Relaxed structures from a DFT study of a free-standing (0001) film of 8 cation layers cut from α (corundum, R-3c) Ga2O3; indexed on a 5.0 × 5.0 × 13.4 Å cell, bare

They can include metastable forms, forms that only their symmetry keeps from distorting, and reference structures, such as a clean host or a free molecule. Many lattices were held, and may come from another functional. Learned potentials proposed many of the starting structures, and made any amorphous part.

A film (16 Ga and 24 O atoms), relaxed in r2SCAN+rVV10:
40
Lattice="4.9907 0 0 2.4954 4.3221 0 0 0 29.9" pbc="T T F"
Ga 2.498 4.321 7.011
O 1.777 0.062 7.1
O 4.051 1.503 7.1
O 1.666 2.752 7.1
Ga 4.994 2.88 7.989
Ga 2.498 1.439 8.343
O 5.768 1.544 9.342
O 3.448 2.877 9.342
O 5.762 4.22 9.342
Ga 0.002 0 10.217
Ga 4.992 2.881 10.754
O 4.243 1.317 11.6
O 6.722 3.014 11.6
O 4.013 4.313 11.6
Ga 2.497 1.441 12.407
Ga 0.002 0.001 13.023
O 3.253 0.133 13.833
O 0.986 1.442 13.833
O 3.253 2.751 13.833
Ga 4.993 2.883 14.655
Ga 2.498 1.442 15.247
O 4.237 1.574 16.068
O 6.504 2.883 16.068
O 4.237 4.192 16.068
Ga 0.002 0.002 16.877
Ga 4.993 2.884 17.495
O 3.477 0.012 18.301
O 0.768 1.31 18.301
O 3.247 3.008 18.301
Ga 2.497 1.443 19.145
Ga 0.002 0.004 19.683
O 1.728 0.105 20.558
O 4.043 1.449 20.558
O 1.722 2.781 20.558
Ga 4.994 2.887 21.559
Ga 2.499 1.447 21.91
O 5.827 1.574 22.8
O 3.44 2.823 22.8
O 5.715 4.265 22.8
Ga 0.003 0.006 22.889
